Relaxed structures: Fm-3m Pt(111) on P63/mmc BaNiO3(10-10)

4 cells of Pt(111) on 1 of BaNiO3(10-10), with [1-21] along [0001]; the film is strained by +0.9% and −1.2% in the plane and +0.4% along its normal. The learned potential PET-MAD placed the film on the substrate, for up to three pairs of terminations. DFT then relaxed up to 6 Å on each side of the interface, with the rest of the substrate held and the rest of the film rigid, and the same atoms of each slab alone.

The interface (10 Ba, 10 Ni, 30 O and 24 Pt atoms), relaxed in r2SCAN+rVV10:
74
Lattice="4.7635 0 0 0 5.6156 0 0 0 50.4" pbc="T T F"
O 3.574 0.001 7.08
Ba 3.57 2.812 7.089
O 1.194 1.274 7.809
O 1.194 4.341 7.811
Ni 0.009 0.002 8.491
Ni 2.378 0.001 8.492
O 3.577 1.259 9.223
O 3.576 4.358 9.222
O 1.195 0.002 9.96
Ba 1.188 2.808 10.2
Ba 3.573 0 11.796
O 3.573 2.808 11.975
O 1.191 1.559 12.696
O 1.191 4.057 12.696
Ni 0 2.808 13.417
Ni 2.382 2.808 13.417
O 3.573 1.559 14.138
O 3.573 4.057 14.138
O 1.191 2.808 14.859
Ba 1.191 0 15.038
Ba 3.573 2.808 16.659
O 3.573 0 16.838
O 1.191 1.249 17.559
O 1.191 4.367 17.559
Ni 0 0 18.28
Ni 2.382 0 18.28
O 3.573 1.249 19.001
O 3.573 4.367 19.001
O 1.191 0 19.722
Ba 1.191 2.808 19.901
Ba 3.573 0 21.522
O 3.573 2.808 21.702
O 1.191 1.559 22.423
O 1.191 4.057 22.423
Ni 0 2.808 23.144
Ni 2.382 2.808 23.144
O 3.573 1.559 23.865
O 3.573 4.057 23.865
O 1.191 2.808 24.586
Ba 1.177 5.614 24.788
Ba 3.552 2.805 26.358
O 3.519 5.613 26.592
O 1.14 1.223 27.295
O 1.14 4.386 27.294
Ni 2.345 5.612 28.056
Ni 4.701 5.612 28.058
O 3.523 1.248 28.748
O 3.523 4.359 28.746
Ba 1.165 2.804 29.326
O 1.142 5.611 29.53
Pt 1.221 5.606 31.719
Pt 3.574 1.393 31.923
Pt 3.575 4.202 31.924
Pt 1.172 2.796 32.182
Pt 2.611 5.592 34.16
Pt 0.277 1.347 34.264
Pt 2.738 2.783 34.322
Pt 0.275 4.221 34.268
Pt 1.85 1.361 36.506
Pt 4.249 2.776 36.549
Pt 1.851 4.192 36.507
Pt 4.21 5.585 36.487
Pt 3.437 1.371 38.76
Pt 1.056 2.775 38.76
Pt 3.437 4.179 38.76
Pt 1.056 5.583 38.76
Pt 0.268 1.371 41.016
Pt 2.65 2.775 41.016
Pt 0.268 4.179 41.016
Pt 2.65 5.583 41.016
Pt 1.859 1.374 43.31
Pt 4.241 2.778 43.31
Pt 1.859 4.182 43.31
Pt 4.241 5.586 43.31

The slab of P63/mmc BaNiO3(10-10) alone (10 Ba, 10 Ni and 30 O atoms), relaxed in r2SCAN+rVV10:
50
Lattice="4.7635 0 0 0 5.6156 0 0 0 35.84" pbc="T T F"
O 3.574 0.001 6.715
Ba 3.57 2.812 6.723
O 1.194 1.274 7.444
O 1.194 4.341 7.446
Ni 0.009 0.002 8.126
Ni 2.378 0.001 8.127
O 3.577 1.259 8.858
O 3.576 4.358 8.857
O 1.195 0.002 9.594
Ba 1.188 2.808 9.835
Ba 3.573 0 11.431
O 3.573 2.808 11.61
O 1.191 1.559 12.331
O 1.191 4.057 12.331
Ni 0 2.808 13.052
Ni 2.382 2.808 13.052
O 3.573 1.559 13.773
O 3.573 4.057 13.773
O 1.191 2.808 14.494
Ba 1.191 0 14.673
Ba 3.573 2.808 16.294
O 3.573 0 16.473
O 1.191 1.249 17.194
O 1.191 4.367 17.194
Ni 0 0 17.915
Ni 2.382 0 17.915
O 3.573 1.249 18.636
O 3.573 4.367 18.636
O 1.191 0 19.357
Ba 1.191 2.808 19.536
Ba 3.573 0 21.157
O 3.573 2.808 21.336
O 1.191 1.559 22.057
O 1.191 4.057 22.057
Ni 0 2.808 22.778
Ni 2.382 2.808 22.778
O 3.573 1.559 23.499
O 3.573 4.057 23.499
O 1.191 2.808 24.22
Ba 1.195 0 24.429
Ba 3.58 2.808 25.999
O 3.602 5.615 26.232
O 1.22 1.252 26.964
O 1.22 4.362 26.964
Ni 0.023 5.615 27.693
Ni 2.417 5.615 27.694
O 3.602 1.265 28.382
O 3.602 4.348 28.382
Ba 1.195 2.807 29.088
O 1.22 5.615 29.099

The strained slab of Fm-3m Pt(111) alone (24 Pt atoms), relaxed in r2SCAN+rVV10:
24
Lattice="4.7635 0 0 0 5.6156 0 0 0 25.6" pbc="T T F"
Pt 3.407 1.372 7.16
Pt 1.025 2.776 7.161
Pt 3.407 4.18 7.161
Pt 1.025 5.584 7.161
Pt 0.239 1.363 9.441
Pt 2.621 2.767 9.441
Pt 0.24 4.171 9.441
Pt 2.621 5.575 9.441
Pt 1.834 1.357 11.686
Pt 4.216 2.76 11.686
Pt 1.834 4.164 11.686
Pt 4.216 5.568 11.686
Pt 3.433 1.353 13.928
Pt 1.052 2.757 13.928
Pt 3.433 4.161 13.928
Pt 1.052 5.565 13.928
Pt 0.264 1.353 16.183
Pt 2.646 2.757 16.183
Pt 0.264 4.161 16.183
Pt 2.646 5.565 16.183
Pt 1.855 1.356 18.477
Pt 4.237 2.76 18.477
Pt 1.855 4.164 18.477
Pt 4.237 5.568 18.477
